Relaxed point defects in Li2CuVO4 (Pmn21)

Each is one defect in a periodic cell, named by the atoms that it adds and removes. Nearby atoms may have rearranged, and its site needn't be the most stable one. Unless it was free, the lattice is the bulk crystal's, which may come from another functional.

V in place of one O atom (Cu8Li16O31V9, charge +6, atomic moments summing to 0.9 μB), loosely relaxed in r2SCAN:
64
Lattice="6.2823 5.4022 -5.0832 6.2823 -5.4022 -5.0832 -6.2823 5.4022 -5.0832" pbc="T T T"
O 6.275 4.254 -13.465
Li 7.854 3.419 -12.689
V 5.279 5.488 -12.561
O 9.409 0.96 -10.918
O 5.906 5.683 -10.9
O 2.951 6.414 -10.934
O 1.466 3.642 -10.781
O 6.139 0.733 -10.728
O 7.72 3.508 -10.73
O 1.446 9.008 -10.725
Li 1.664 1.756 -10.304
Li 7.73 1.675 -10.223
V 0.022 4.388 -10.167
V 0.048 9.826 -10.192
Li 4.613 1.57 -9.962
Cu 2.84 4.703 -9.969
Li 1.43 7.19 -10.029
O 6.41 4.53 -8.505
Li -1.633 8.581 -8.474
O 6.297 -0.963 -8.443
O -0.021 4.196 -8.405
O -1.776 6.792 -8.388
O 1.784 1.848 -8.29
O 2.984 -0.759 -8.178
O 7.787 1.707 -8.236
Cu 0.002 2.182 -8.172
O 3.323 4.643 -8.142
O 1.664 6.979 -8.13
O 9.807 -0.687 -8.009
O -1.802 1.746 -8.049
Li 4.684 -1.764 -7.723
O 4.428 1.56 -7.678
Li 7.776 -1.866 -7.6
Li 4.774 3.539 -7.596
Li 7.738 3.506 -7.55
Cu -0.063 6.193 -7.627
V 3.158 6.286 -7.567
V 2.898 0.791 -7.462
Cu 6.247 0.793 -7.505
V 9.159 0.965 -7.544
Li -1.803 3.745 -7.508
Li 1.801 3.719 -7.537
O -3.104 6.249 -5.954
O 4.942 -1.843 -5.775
O 2.452 0.636 -5.719
O 1.488 3.816 -5.653
O 6.315 -4.739 -5.626
O -1.403 3.584 -5.638
O 6.273 0.647 -5.538
O 4.865 3.584 -5.521
Li 4.75 -3.673 -5.355
Li 4.64 1.595 -5.344
V -0.022 4.491 -5.086
Cu 3.29 -1.381 -5.047
Li -1.683 1.793 -4.993
Cu -3.112 4.407 -5.044
Cu 3.185 4.588 -4.983
V 0.941 -0.484 -4.868
Li 1.805 2.193 -4.917
O 2.868 -0.85 -3.201
O 1.675 1.728 -3.107
O -1.758 1.774 -3.062
V 3.052 0.792 -2.584
Cu -0.075 0.941 -2.542

V in place of one Li atom (Cu8Li15O32V9, charge +4), loosely relaxed in r2SCAN:
64
Lattice="6.2823 5.4022 -5.0832 6.2823 -5.4022 -5.0832 -6.2823 5.4022 -5.0832" pbc="T T T"
O 6.293 4.433 -13.508
Li 7.852 3.553 -12.775
Li 4.704 3.625 -12.749
O 9.416 0.905 -10.992
O 3.119 0.975 -10.996
O 3.139 6.346 -11.006
O 4.881 3.739 -10.755
O 7.713 3.679 -10.767
O 6.265 0.748 -10.749
O 1.406 3.655 -10.731
O 1.426 9.063 -10.735
Li 1.546 1.82 -10.168
Li 7.877 1.78 -10.194
Li 4.712 1.851 -10.219
Cu 3.142 4.458 -10.187
V 6.311 4.491 -10.185
Li 1.571 7.172 -10.2
V 0.016 9.889 -10.156
O 6.259 -0.94 -8.456
O 6.324 4.476 -8.48
O -0.022 4.436 -8.427
O 9.391 -0.77 -8.194
O 3.158 -0.734 -8.185
O -1.747 1.73 -8.225
O 1.741 1.707 -8.176
O 4.575 1.714 -8.221
O 7.989 1.727 -8.23
O 3.165 4.639 -8.194
O -1.711 7.101 -8.18
O 1.737 7.103 -8.222
Li 1.595 3.627 -7.817
Cu -0.044 0.948 -7.747
V 3.173 0.898 -7.673
Li -1.574 3.573 -7.669
Li 4.733 3.62 -7.653
Li 4.71 -1.848 -7.63
Li 7.836 -1.705 -7.566
Cu 6.279 0.941 -7.608
V 9.4 0.894 -7.647
Li 7.854 3.559 -7.615
V -3.113 6.288 -7.613
Cu 0.026 6.345 -7.646
V 3.156 6.285 -7.641
O 3.046 1.021 -5.785
O 4.845 -1.74 -5.68
O 0.17 0.902 -5.672
O -1.452 3.716 -5.657
O 4.881 3.663 -5.67
O 6.319 -4.659 -5.618
O 6.268 0.722 -5.637
O 1.447 3.536 -5.642
Li 4.7 -3.618 -5.122
Cu 3.139 -1.052 -5.055
V 6.263 -0.922 -5.075
V 1.61 1.834 -5.117
Li 4.84 1.836 -5.062
Li -1.688 1.85 -5.096
Cu 3.16 4.447 -5.096
Cu -3.164 4.471 -5.077
V -0.064 4.541 -5.073
O 1.659 1.746 -3.32
O 3.142 -0.732 -3.086
O -1.699 1.709 -3.148
Cu -0.027 0.918 -2.473

V in place of one Li atom (Cu8Li15O32V9, charge +3, atomic moments summing to 0.9 μB), loosely relaxed in r2SCAN:
64
Lattice="6.2823 5.4022 -5.0832 6.2823 -5.4022 -5.0832 -6.2823 5.4022 -5.0832" pbc="T T T"
O 6.291 4.424 -13.506
Li 7.858 3.562 -12.765
Li 4.706 3.615 -12.742
O 9.428 0.931 -10.988
O 3.115 0.977 -10.996
O 3.138 6.358 -10.992
O 6.274 0.748 -10.752
O 4.871 3.708 -10.755
O 7.712 3.654 -10.765
O 1.405 3.659 -10.74
O 1.429 9.066 -10.74
Li 1.54 1.818 -10.182
Li 4.71 1.832 -10.226
Li 7.879 1.776 -10.189
Cu 3.139 4.457 -10.181
V 6.304 4.458 -10.176
Li 1.57 7.183 -10.194
V 0.013 9.884 -10.156
O 6.267 -0.946 -8.462
O 6.319 4.446 -8.464
O -0.021 4.44 -8.434
O 9.406 -0.76 -8.172
O 3.155 -0.736 -8.191
O -1.737 1.737 -8.215
O 1.734 1.72 -8.201
O 4.574 1.72 -8.24
O 7.995 1.726 -8.226
O 3.164 4.646 -8.188
O -1.725 7.107 -8.195
O 1.735 7.111 -8.22
Li 1.592 3.631 -7.796
Cu -0.031 0.94 -7.724
V 3.166 0.905 -7.687
Li -1.574 3.583 -7.665
Cu 0.018 6.355 -7.65
Li 4.712 -1.834 -7.637
Li 7.84 -1.721 -7.584
Cu 6.28 0.949 -7.612
V 9.41 0.902 -7.635
Li 4.724 3.61 -7.649
Li 7.858 3.562 -7.615
V -3.128 6.295 -7.617
V 3.155 6.295 -7.635
O 3.084 1.028 -5.849
O 4.843 -1.73 -5.682
O 1.461 3.592 -5.659
O -1.433 3.702 -5.664
O 4.885 3.652 -5.676
O 6.303 -4.662 -5.615
O 6.271 0.732 -5.639
O 0.11 0.822 -5.644
Li 4.705 -3.606 -5.111
Cu 3.128 -1.013 -5.058
V 6.264 -0.915 -5.082
Li -1.665 1.838 -5.096
V 1.582 1.829 -5.12
Li 4.806 1.822 -5.077
Cu -3.152 4.469 -5.088
V -0.04 4.534 -5.085
Cu 3.191 4.464 -5.073
O 1.667 1.752 -3.254
O 3.138 -0.734 -3.089
O -1.706 1.72 -3.147
Cu -0.038 0.898 -2.48

V in place of one Cu atom (Cu7Li16O32V9, charge +4), loosely relaxed in r2SCAN:
64
Lattice="6.2823 5.4022 -5.0832 6.2823 -5.4022 -5.0832 -6.2823 5.4022 -5.0832" pbc="T T T"
O 6.253 4.484 -13.562
Li 4.795 3.521 -12.687
Li 7.859 3.638 -12.742
O 3.135 0.937 -11.027
O 3.136 6.356 -11.002
O 9.418 0.768 -10.852
O 1.419 3.683 -10.757
O 4.854 3.683 -10.758
O 7.688 3.69 -10.777
O 1.398 9.093 -10.753
O 6.278 0.739 -10.748
Li 1.599 1.806 -10.223
Li 4.672 1.806 -10.224
Cu 3.136 4.459 -10.242
V 6.275 4.513 -10.177
Li 1.551 7.205 -10.192
Li 7.765 1.891 -10.146
O 6.3 -0.92 -8.479
O 9.417 -0.748 -8.471
O -0.005 4.449 -8.445
O 6.275 4.449 -8.445
O 1.712 1.714 -8.261
O 4.556 1.715 -8.262
O 3.135 -0.76 -8.232
O -1.732 1.752 -8.188
O 8 1.751 -8.187
O 3.135 4.692 -8.204
O -1.724 7.143 -8.249
O 1.72 7.132 -8.179
Li 1.56 3.559 -7.828
Li 4.71 3.559 -7.83
Li 4.693 -1.764 -7.658
V 3.135 0.89 -7.678
Li -1.587 3.65 -7.678
Li 7.858 3.65 -7.678
V 3.135 6.318 -7.666
Li 7.758 -1.882 -7.603
Cu 0.004 0.958 -7.623
Cu 6.263 0.958 -7.624
V 9.417 0.96 -7.628
Cu -0.006 6.335 -7.649
O 3.135 0.947 -5.949
O 6.276 -4.662 -5.664
O 4.866 -1.712 -5.694
O -1.409 3.691 -5.67
O -0.024 0.761 -5.646
O 6.295 0.76 -5.647
O 1.628 3.745 -5.638
O 4.644 3.745 -5.637
Li 4.788 -3.511 -5.063
Cu 3.136 -0.965 -5.129
V 6.28 -0.89 -5.094
Li 1.575 1.692 -5.119
Li 4.696 1.692 -5.119
Li -1.563 1.804 -5.109
Cu -3.147 4.433 -5.141
V -0.022 4.521 -5.101
V 3.136 4.511 -5.14
V 6.294 4.521 -5.1
O 1.711 1.74 -3.166
O 3.135 -0.737 -3.14
O -1.732 1.73 -3.096
Cu -0.006 0.932 -2.565
V 3.135 0.909 -2.585

V in place of one Cu atom (Cu7Li16O32V9, charge +2, atomic moments summing to 1.9 μB), loosely relaxed in r2SCAN:
64
Lattice="6.2823 5.4022 -5.0832 6.2823 -5.4022 -5.0832 -6.2823 5.4022 -5.0832" pbc="T T T"
O 6.294 4.453 -13.544
Li 4.713 3.61 -12.768
Li 7.856 3.612 -12.741
O 3.135 6.258 -11.085
O 3.135 0.955 -11.005
O 9.418 1.021 -10.878
O 1.405 3.667 -10.756
O 4.867 3.667 -10.756
O 7.695 3.691 -10.788
O 1.428 9.058 -10.761
O 6.276 0.725 -10.73
Cu 3.136 4.355 -10.304
Li 1.595 7.167 -10.251
Li 1.58 1.799 -10.216
Li 4.69 1.799 -10.217
Li 7.772 1.884 -10.156
V 6.287 4.508 -10.176
V 0.038 9.895 -10.174
O 6.259 -0.949 -8.461
O 9.417 -0.705 -8.507
O -0.022 4.444 -8.445
O 6.292 4.444 -8.445
O 1.712 1.712 -8.255
O 4.557 1.714 -8.255
O 3.135 -0.758 -8.181
O -1.725 1.772 -8.223
O 7.995 1.771 -8.222
O 1.728 7.087 -8.226
O -1.725 7.168 -8.231
O 3.135 4.611 -7.793
Li 4.697 -1.79 -7.658
Li 7.839 -1.793 -7.684
V 3.135 0.905 -7.651
V 9.418 0.919 -7.731
Li 1.494 3.537 -7.715
Li 4.777 3.538 -7.715
Li -1.606 3.64 -7.672
Li 7.877 3.639 -7.672
Cu -0.007 0.954 -7.628
Cu 6.276 0.954 -7.628
V 3.135 6.336 -7.593
Cu -0.021 6.359 -7.635
O 3.135 1.014 -5.92
O 4.859 -1.711 -5.705
O -1.439 3.656 -5.678
O 1.463 3.682 -5.67
O 4.809 3.682 -5.67
O 6.277 -4.677 -5.648
O -0.024 0.756 -5.644
O 6.294 0.756 -5.644
V 3.136 4.567 -5.409
Li -1.608 1.765 -5.168
Li 4.781 -3.518 -5.074
Cu 3.136 -0.913 -5.119
V 6.267 -0.895 -5.093
Li 1.543 1.756 -5.107
Li 4.727 1.756 -5.107
Cu -3.147 4.463 -5.085
V -0.049 4.492 -5.091
O 3.135 -0.711 -3.129
O -1.74 1.686 -3.143
O 1.713 1.765 -3.148
V 3.135 0.932 -2.568
Cu 0.008 0.956 -2.553

V in place of one Cu atom (Cu7Li16O32V9, charge +3, atomic moments summing to 0.9 μB), loosely relaxed in r2SCAN:
64
Lattice="6.2823 5.4022 -5.0832 6.2823 -5.4022 -5.0832 -6.2823 5.4022 -5.0832" pbc="T T T"
O 6.276 4.476 -13.555
Li 4.763 3.553 -12.699
Li 7.865 3.621 -12.74
O 3.135 0.953 -11.02
O 3.135 6.34 -11.041
O 9.419 0.809 -10.888
O 1.42 3.686 -10.76
O 4.852 3.686 -10.761
O 7.692 3.685 -10.784
O 1.41 9.083 -10.762
O 6.259 0.748 -10.742
Li 1.6 1.819 -10.217
Li 4.671 1.819 -10.217
Li 7.79 1.873 -10.178
Cu 3.136 4.464 -10.194
V 6.277 4.506 -10.182
Li 1.564 7.195 -10.208
V 0.03 9.927 -10.179
O 6.276 -0.926 -8.471
O 9.417 -0.774 -8.414
O -0.015 4.44 -8.449
O 6.285 4.44 -8.449
O 1.713 1.722 -8.254
O 4.555 1.722 -8.255
O 3.135 -0.75 -8.205
O -1.733 1.744 -8.222
O 8.001 1.744 -8.221
O 3.135 4.655 -8.166
O 1.726 7.116 -8.195
O -1.724 7.153 -8.245
Li 1.54 3.56 -7.79
Li 4.73 3.56 -7.79
Li 4.687 -1.781 -7.657
V 3.135 0.905 -7.661
V 9.417 0.931 -7.672
Li -1.596 3.637 -7.684
Li 7.867 3.637 -7.683
Li 7.79 -1.85 -7.616
Cu 0 0.964 -7.623
Cu 6.268 0.964 -7.623
Cu -0.01 6.334 -7.649
V 3.135 6.295 -7.641
O 3.135 0.991 -5.929
O 6.295 -4.655 -5.659
O 4.863 -1.717 -5.701
O -1.42 3.681 -5.679
O -0.025 0.757 -5.645
O 6.295 0.756 -5.645
O 1.552 3.733 -5.644
O 4.72 3.732 -5.645
V 3.137 4.491 -5.169
Li 4.763 -3.53 -5.095
Cu 3.136 -0.934 -5.121
V 6.277 -0.896 -5.098
Li 1.552 1.719 -5.115
Li 4.717 1.718 -5.116
Li -1.577 1.794 -5.126
Cu -3.146 4.451 -5.114
V -0.04 4.525 -5.095
O 1.71 1.75 -3.162
O 3.135 -0.726 -3.132
O -1.739 1.715 -3.113
Cu -0.004 0.931 -2.566
V 3.135 0.921 -2.578

V in place of one Cu atom (Cu7Li16O32V9, charge +1, atomic moments summing to 2.7 μB), loosely relaxed in r2SCAN:
64
Lattice="6.2823 5.4022 -5.0832 6.2823 -5.4022 -5.0832 -6.2823 5.4022 -5.0832" pbc="T T T"
O 6.291 4.429 -13.526
Li 4.703 3.614 -12.768
Li 7.854 3.591 -12.748
O 3.135 6.248 -11.084
O 3.135 0.97 -11.008
O 9.417 1.043 -10.907
O 7.687 3.689 -10.791
O 1.443 9.067 -10.77
O 6.268 0.751 -10.729
O 1.436 3.679 -10.743
O 4.835 3.679 -10.744
Li 1.577 1.806 -10.216
Li 4.693 1.806 -10.216
Li 7.788 1.864 -10.18
V 6.271 4.502 -10.185
Li 1.597 7.182 -10.247
V 0.045 9.907 -10.168
Cu 3.136 4.443 -10.103
O 9.417 -0.713 -8.495
O -0.026 4.445 -8.455
O 6.296 4.444 -8.455
O 6.261 -0.974 -8.443
O 1.731 7.101 -8.252
O 3.135 -0.749 -8.162
O 1.711 1.713 -8.249
O 4.559 1.714 -8.249
O -1.729 1.767 -8.234
O 8 1.767 -8.234
O -1.726 7.165 -8.236
O 3.135 4.565 -7.826
Li 4.699 -1.812 -7.666
Li 7.848 -1.789 -7.685
V 9.418 0.901 -7.734
Li 1.477 3.535 -7.693
Li 4.794 3.536 -7.692
Li -1.604 3.632 -7.666
Li 7.875 3.631 -7.666
Cu -0.018 0.935 -7.643
V 3.135 0.915 -7.639
Cu 6.288 0.935 -7.644
V 3.135 6.318 -7.599
Cu -0.012 6.362 -7.636
O 3.135 1.032 -5.905
O 4.867 -1.713 -5.708
O -0.032 0.751 -5.653
O 6.302 0.752 -5.653
O -1.454 3.666 -5.687
O 1.391 3.658 -5.689
O 4.879 3.66 -5.689
O 6.286 -4.652 -5.646
V 3.134 4.538 -5.451
Li -1.609 1.781 -5.165
Li 4.765 -3.539 -5.097
Cu 3.136 -0.918 -5.125
V 6.282 -0.9 -5.102
Li 1.518 1.766 -5.108
Li 4.752 1.768 -5.109
Cu -3.147 4.481 -5.066
V -0.056 4.506 -5.084
O -1.743 1.699 -3.171
O 1.713 1.762 -3.152
O 3.135 -0.714 -3.132
V 3.135 0.932 -2.572
Cu -0.002 0.959 -2.553

One Cu vacancy (Cu19Li40O80V20, charge -1), loosely relaxed in r2SCAN:
159
Lattice="-12.5646 0 0 -6.2823 -5.4022 10.1664 -6.2823 10.8044 5.0832" pbc="T T T"
O -14.287 1.734 1.943
O -10.839 1.743 1.942
O -8.008 1.743 1.942
O -4.561 1.734 1.943
O -9.423 -0.741 2.003
O -3.142 -0.746 1.992
V -9.424 0.921 2.541
V -3.142 0.911 2.533
Cu -12.558 0.963 2.548
Cu -6.289 0.962 2.548
Li -14.138 3.604 2.523
Li -4.709 3.604 2.523
Li -10.973 3.627 2.564
Li -7.874 3.626 2.564
O -9.424 6.538 4.202
O -15.706 0.967 4.264
O -9.423 0.971 4.269
O -15.706 6.402 4.258
O -13.982 -1.734 4.483
O -11.144 -1.741 4.485
O -7.703 -1.742 4.485
O -4.866 -1.734 4.483
O -12.563 0.737 4.54
O -6.285 0.737 4.54
O -11.279 3.608 4.456
O -7.569 3.608 4.456
O -14.028 3.667 4.482
O -4.82 3.667 4.482
O -12.572 6.142 4.532
O -6.277 6.141 4.532
O -17.423 9.07 4.483
O -13.989 9.07 4.483
O -11.156 9.072 4.49
O -7.692 9.071 4.489
Li -14.133 1.814 5.046
Li -4.715 1.814 5.045
Cu -15.706 -0.95 5.088
V -12.562 -0.917 5.077
Cu -9.423 -0.95 5.09
V -6.286 -0.917 5.077
Li -10.984 1.835 5.06
Li -7.865 1.835 5.059
Cu -15.706 4.491 5.115
V -12.59 4.473 5.071
V -6.257 4.473 5.071
Li -17.288 7.198 5.055
Li -14.125 7.199 5.056
Li -10.995 7.17 5.06
Li -7.854 7.169 5.059
Cu -9.424 9.831 5.081
Cu -15.706 9.874 5.099
V -12.572 9.891 5.08
V -6.276 9.891 5.08
O -12.566 -0.986 6.809
O -6.282 -0.986 6.809
O -12.581 4.406 6.81
O -6.266 4.406 6.81
O -18.841 9.83 6.812
O -12.572 9.83 6.812
O -14.285 -3.667 7.02
O -10.843 -3.67 7.03
O -8.003 -3.671 7.03
O -4.562 -3.666 7.019
O -17.122 1.725 7.017
O -14.29 1.725 7.017
O -10.843 1.723 7.028
O -8.004 1.723 7.029
O -17.123 7.142 7.029
O -14.288 7.141 7.029
O -10.845 7.137 7.023
O -8.001 7.137 7.024
O -15.706 -0.758 7.08
O -9.424 -0.754 7.086
O -15.706 4.663 7.104
O -9.423 4.676 7.185
Li -10.977 3.618 7.544
Li -7.87 3.617 7.543
Li -17.268 -1.803 7.59
Li -14.145 -1.804 7.589
Li -10.993 -1.806 7.602
Li -7.855 -1.807 7.602
V -15.706 0.9 7.606
V -9.424 0.909 7.621
Cu -12.565 0.951 7.622
Cu -6.282 0.951 7.622
Li -17.274 3.595 7.593
Li -14.137 3.594 7.593
Cu -18.849 6.337 7.612
V -15.706 6.323 7.629
Cu -12.562 6.337 7.612
V -9.424 6.309 7.622
Li -17.275 8.999 7.6
Li -14.138 8.998 7.6
Li -10.993 8.988 7.592
Li -7.855 8.988 7.592
O -15.706 -4.424 9.339
O -15.706 0.974 9.332
O -9.424 -4.431 9.353
O -9.424 0.972 9.352
O -15.706 6.391 9.362
O -9.424 6.411 9.362
O -12.569 -4.655 9.624
O -6.278 -4.655 9.624
O -17.418 -1.734 9.565
O -13.993 -1.735 9.564
O -11.15 -1.744 9.565
O -7.698 -1.744 9.566
O -18.847 0.739 9.613
O -12.565 0.739 9.613
O -20.262 3.662 9.557
O -17.425 3.664 9.56
O -13.988 3.664 9.56
O -11.15 3.662 9.557
O -18.845 6.143 9.618
O -12.568 6.143 9.618
Li -17.273 -3.592 10.141
Li -14.139 -3.591 10.141
Li -10.998 -3.601 10.142
Li -7.849 -3.601 10.142
Li -20.413 1.803 10.132
Li -17.276 1.801 10.125
Li -14.137 1.8 10.126
Li -11 1.802 10.132
Cu -9.424 4.454 10.15
Li -20.414 7.204 10.129
Li -17.283 7.202 10.141
Li -14.13 7.201 10.142
Li -10.999 7.204 10.129
Cu -9.424 -0.957 10.168
V -18.841 -0.917 10.157
Cu -15.705 -0.946 10.213
V -12.571 -0.918 10.157
V -18.847 4.483 10.151
Cu -15.706 4.453 10.172
V -12.566 4.483 10.151
O -18.846 -0.978 11.883
O -12.565 -0.978 11.883
O -18.849 4.423 11.884
O -12.564 4.423 11.884
O -20.567 1.737 12.099
O -17.132 1.749 12.062
O -14.28 1.748 12.064
O -10.845 1.737 12.098
O -15.706 -0.733 12.197
O -9.423 -0.741 12.16
O -21.989 4.657 12.152
O -15.706 4.656 12.167
V -21.988 0.92 12.694
V -15.706 0.945 12.692
Cu -18.836 0.954 12.712
Cu -12.575 0.953 12.712
Li -20.42 3.595 12.676
Li -17.279 3.584 12.681
Li -14.134 3.584 12.681
Li -10.993 3.595 12.676
V -21.988 6.314 12.69
Cu -18.85 6.345 12.711
V -15.706 6.312 12.705
Cu -12.56 6.344 12.712

One Li vacancy (Cu20Li39O80V20, charge -1), relaxed in r2SCAN:
159
Lattice="-12.5646 0 0 -6.2823 -5.4022 10.1664 -6.2823 10.8044 5.0832" pbc="T T T"
O -14.279 1.724 1.946
O -10.836 1.741 1.925
O -7.995 1.738 1.91
O -4.557 1.733 1.942
O -9.422 -0.761 1.974
O -3.14 -0.748 2.004
V -9.412 0.904 2.518
V -3.137 0.914 2.541
Li -14.124 3.59 2.517
Li -10.987 3.572 2.543
Li -7.858 3.582 2.511
Li -4.709 3.594 2.516
Cu -12.516 0.976 2.579
Cu -6.286 0.956 2.552
O -9.339 0.921 4.21
O -15.717 0.983 4.271
O -15.72 6.388 4.255
O -9.414 6.393 4.26
O -11.144 3.817 4.447
O -13.999 -1.799 4.484
O -11.152 -1.742 4.474
O -7.714 -1.728 4.496
O -4.873 -1.734 4.484
O -12.698 0.66 4.493
O -6.283 0.747 4.545
O -13.979 3.669 4.468
O -7.693 3.67 4.482
O -4.859 3.671 4.487
O -6.283 6.151 4.534
O -17.434 9.063 4.461
O -13.985 9.073 4.475
O -11.143 9.07 4.484
O -7.708 9.069 4.473
O -12.6 6.191 4.563
Cu -15.698 -0.956 5.077
V -12.59 -0.938 5.074
Cu -9.456 -0.891 5.097
V -6.292 -0.911 5.081
Li -14.113 1.818 5.056
Li -7.887 1.807 5.07
Li -4.721 1.806 5.06
Cu -9.417 4.423 5.087
Cu -15.692 4.451 5.08
V -12.567 4.515 5.075
V -6.28 4.493 5.078
Li -17.284 7.209 5.052
Li -14.156 7.217 5.063
Li -11.003 7.2 5.053
Li -7.849 7.21 5.054
Cu -15.714 9.852 5.076
V -12.566 9.886 5.076
Cu -9.424 9.857 5.096
V -6.284 9.887 5.064
O -12.59 -0.984 6.817
O -6.287 -0.983 6.813
O -12.561 4.433 6.814
O -6.281 4.428 6.81
O -18.848 9.825 6.789
O -12.568 9.822 6.805
O -14.288 -3.678 7.024
O -10.846 -3.668 7.024
O -8.008 -3.669 7.022
O -4.562 -3.671 7.012
O -17.136 1.738 7.028
O -14.305 1.741 7.026
O -8.016 1.754 7.03
O -17.129 7.144 7.021
O -14.294 7.147 7.034
O -10.839 7.144 7.025
O -8.001 7.143 7.022
O -9.436 -0.755 7.095
O -15.718 -0.743 7.076
O -15.71 4.666 7.078
O -9.413 4.668 7.075
O -10.847 1.727 7.203
Li -17.278 -1.806 7.59
Li -14.149 -1.804 7.59
Li -11.007 -1.791 7.587
Li -7.869 -1.798 7.597
V -15.718 0.913 7.619
Cu -12.583 0.95 7.583
Cu -6.303 0.957 7.624
Li -17.274 3.598 7.595
Li -14.13 3.603 7.582
Li -10.994 3.591 7.562
Li -7.858 3.595 7.595
V -15.712 6.323 7.621
V -9.42 6.321 7.615
Cu -18.847 6.357 7.628
Cu -12.566 6.351 7.616
Li -17.271 9.016 7.604
Li -14.15 9.013 7.61
Li -10.994 9.006 7.603
Li -7.849 9.005 7.61
V -9.421 0.907 7.652
O -15.711 -4.43 9.336
O -9.423 -4.424 9.349
O -9.426 6.373 9.348
O -15.71 0.978 9.351
O -9.378 0.951 9.392
O -15.712 6.382 9.353
O -12.562 -4.662 9.62
O -6.283 -4.659 9.614
O -7.693 -1.753 9.568
O -17.421 -1.746 9.556
O -13.991 -1.744 9.56
O -11.152 -1.747 9.566
O -18.834 0.734 9.62
O -12.574 0.731 9.617
O -20.26 3.661 9.569
O -17.422 3.657 9.567
O -13.985 3.666 9.557
O -11.147 3.676 9.563
O -18.841 6.136 9.622
O -12.572 6.152 9.618
Li -17.277 -3.603 10.147
Li -14.137 -3.604 10.133
Li -10.997 -3.601 10.145
Li -7.846 -3.607 10.15
Li -20.397 1.792 10.144
Li -17.277 1.794 10.142
Li -14.131 1.799 10.128
Li -10.981 1.788 10.098
Li -20.416 7.185 10.142
Li -17.282 7.223 10.136
Li -14.141 7.218 10.136
Li -10.999 7.21 10.128
Cu -15.707 -0.951 10.176
Cu -9.424 -0.973 10.166
V -18.839 -0.925 10.155
V -12.572 -0.922 10.156
Cu -9.422 4.443 10.158
V -18.84 4.48 10.161
Cu -15.703 4.455 10.169
V -12.568 4.492 10.151
O -18.838 -0.98 11.884
O -12.566 -0.986 11.889
O -18.844 4.417 11.892
O -12.569 4.424 11.883
O -20.565 1.732 12.111
O -17.128 1.733 12.109
O -14.286 1.739 12.098
O -10.843 1.729 12.086
O -9.42 -0.752 12.165
O -15.7 -0.742 12.164
O -21.989 4.648 12.155
O -15.71 4.657 12.163
V -21.989 0.911 12.691
Cu -18.847 0.937 12.733
V -15.703 0.916 12.699
Cu -12.563 0.947 12.701
Li -20.42 3.592 12.678
Li -17.273 3.591 12.686
Li -14.14 3.597 12.675
Li -10.996 3.588 12.663
V -21.993 6.308 12.691
V -15.709 6.317 12.701
Cu -18.846 6.35 12.711
Cu -12.567 6.353 12.706
